Relaxed structures from a DFT study of N on O's site in amorphous In-Ga-Zn oxide (In:Ga:Zn = 3:1:1)

They can include metastable forms and reference structures, such as a clean host or a free molecule. Learned potentials proposed many of the starting structures, and made any amorphous part.

A periodic cell (Ga14In42NO97Zn14, charge -1), relaxed in HSE06:
168
Lattice="13.0419 0 0 0 13.0419 0 0 0 13.0419" pbc="T T T"
O 3.06 4.256 0.081
In 7.832 12.618 0.123
O 1.677 6.866 0.23
In 6.882 9.62 0.372
O 9.849 12.225 0.398
O 9.081 9.473 0.676
O 11.335 1.442 0.802
In 5.027 4.457 0.769
O 5.025 6.557 0.826
O 7.59 4.48 0.898
In 12.91 6.042 0.95
In 3.29 8.132 0.906
O 11.323 4.517 1.003
O 6.311 11.518 1.093
O 1.448 2.368 1.201
O 5.703 2.551 1.196
Ga 9.484 4.843 1.329
In 1.517 11.156 1.281
In 12.537 2.869 1.709
O 3.955 0.52 1.827
O 8.108 1.012 1.78
In 6.959 6.805 1.857
Ga 7.453 2.821 1.959
Zn 2.342 3.999 1.975
O 9.159 6.554 2.045
In 9.863 10.764 2.04
O 3.326 10.334 2.172
O 6.763 8.801 2.398
O 0.892 12.813 2.399
Zn 2.168 1.071 2.529
In 10.11 1.181 2.535
O 9.292 3.359 2.496
O 0.591 4.609 2.473
In 4.835 11.748 2.493
O 4.041 4.282 2.737
O 12.716 7.1 2.791
O 3.218 7.48 2.833
O 0.284 10.323 2.842
In 4.775 2.067 3.177
O 10.854 12.297 3.169
O 10.462 9.252 3.398
O 8.292 11.366 3.402
Zn 7.49 0.234 3.607
O 11.65 2.319 3.551
O 6.322 5.87 3.585
Zn 9.731 7.5 3.565
O 6.683 2.716 3.678
O 5.626 0.126 3.845
In 12.437 8.865 3.834
Ga 0.079 5.69 3.884
In 3.496 9.218 3.911
In 12.822 12.071 3.894
In 4.231 5.996 3.977
O 2.929 1.898 4.053
In 7.122 9.794 4.202
Zn 10.348 3.749 4.321
O 5.125 10.518 4.291
O 9.09 0.831 4.597
O 11.544 5.271 4.697
In 6.698 4.301 4.986
O 1.514 5.78 5.071
In 9.776 11.883 5.121
O 8.714 4.054 5.343
O 1.99 9.662 5.264
Zn 12.414 1.969 5.357
O 3.771 7.586 5.365
O 9.572 7.359 5.487
Zn 4.986 12.16 5.459
O 0.384 0.249 5.583
O 4.772 4.732 5.596
O 12.778 7.921 5.619
O 11.734 11.265 5.634
O 6.746 8.429 5.724
O 3.124 12.432 5.829
O 0.952 2.88 5.886
O 8.464 10.493 5.948
In 2.405 1.343 6.043
In 1.784 7.705 6.073
Zn 8.714 5.771 6.23
O 10.936 2.667 6.365
Ga 1.205 4.554 6.42
In 11.389 6.616 6.366
In 9.023 1.863 6.481
Zn 5.021 8.531 6.48
O 4.309 2.182 6.62
Zn 8.493 8.667 6.59
Ga 2.593 10.862 6.553
O 6.267 12.802 6.677
Ga 12.809 12.102 6.91
O 7.096 2.512 6.991
Ga 4.224 3.969 7.152
O 7.057 5.584 7.164
O 4.197 10.229 7.204
O 9.301 12.886 7.222
Zn 7.674 11.677 7.291
Ga 5.724 1.323 7.396
O 12.804 5.231 7.415
O 10.09 5.486 7.595
O 1.075 10.97 7.574
O 2.522 4.415 7.654
O 1.72 7.404 8.083
In 11.26 3.723 8.183
O 2.198 1.306 8.272
O 4.66 7.789 8.307
O 8.374 8.086 8.422
O 12.086 12.937 8.351
In 7.391 3.969 8.495
O 11.434 7.803 8.517
O 9.338 2.824 8.666
O 5.237 4.142 8.681
In 6.562 6.977 8.665
Zn 1.67 3.08 8.906
O 6.902 10.896 8.906
In 13.018 6.523 9.054
In 4.936 9.923 9.149
In 10.178 12.557 9.149
O 5.332 1.031 9.18
O 12.775 2.655 9.182
O 9.964 10.522 9.331
In 9.726 6.602 9.366
Ga 3.003 7.663 9.399
Zn 1.232 10.481 9.47
In 3.324 0.289 9.646
Ga 11.155 9.213 9.742
Ga 12.853 0.875 9.804
O 11.386 5.286 9.937
O 7.88 5.666 9.871
O 2.918 9.463 9.966
O 1.353 12.364 10.047
O 8.492 0.314 10.134
In 8.147 9.6 10.122
Ga 8.797 2.095 10.319
O 6.305 8.446 10.255
O 4.508 11.67 10.288
In 6.502 12.535 10.273
O 7.137 2.986 10.406
O 12.788 9.585 10.422
In 4.844 3.265 10.508
O 2.593 3.865 10.456
O 1.143 7.027 10.596
O 11.278 0.34 10.819
O 3.79 6.722 10.778
O 9.832 8.265 10.793
O 3.702 1.672 11.373
O 0.652 1.298 11.486
O 9.578 3.12 11.613
In 2.25 5.594 11.675
O 7.469 10.882 11.686
In 11.269 4.354 11.812
In 7.824 4.558 11.758
O 5.69 4.816 11.773
In 5.526 7.185 11.843
Zn 3.47 10.416 11.853
Ga 1.238 12.61 11.897
In 0.434 8.414 12.039
O 6.353 0.511 12.089
In 1.852 2.774 12.175
O 0.289 4.461 12.308
O 9.567 5.621 12.475
O 4.75 9.077 12.702
N 2.817 12.076 12.723
Ga 11.387 13.024 12.679
O 12.86 11.897 12.836
In 4.457 0.397 12.88
O 7.389 7.541 12.852
O 11.83 7.503 12.909
In 9.684 7.698 12.897
O 1.851 9.495 13.004
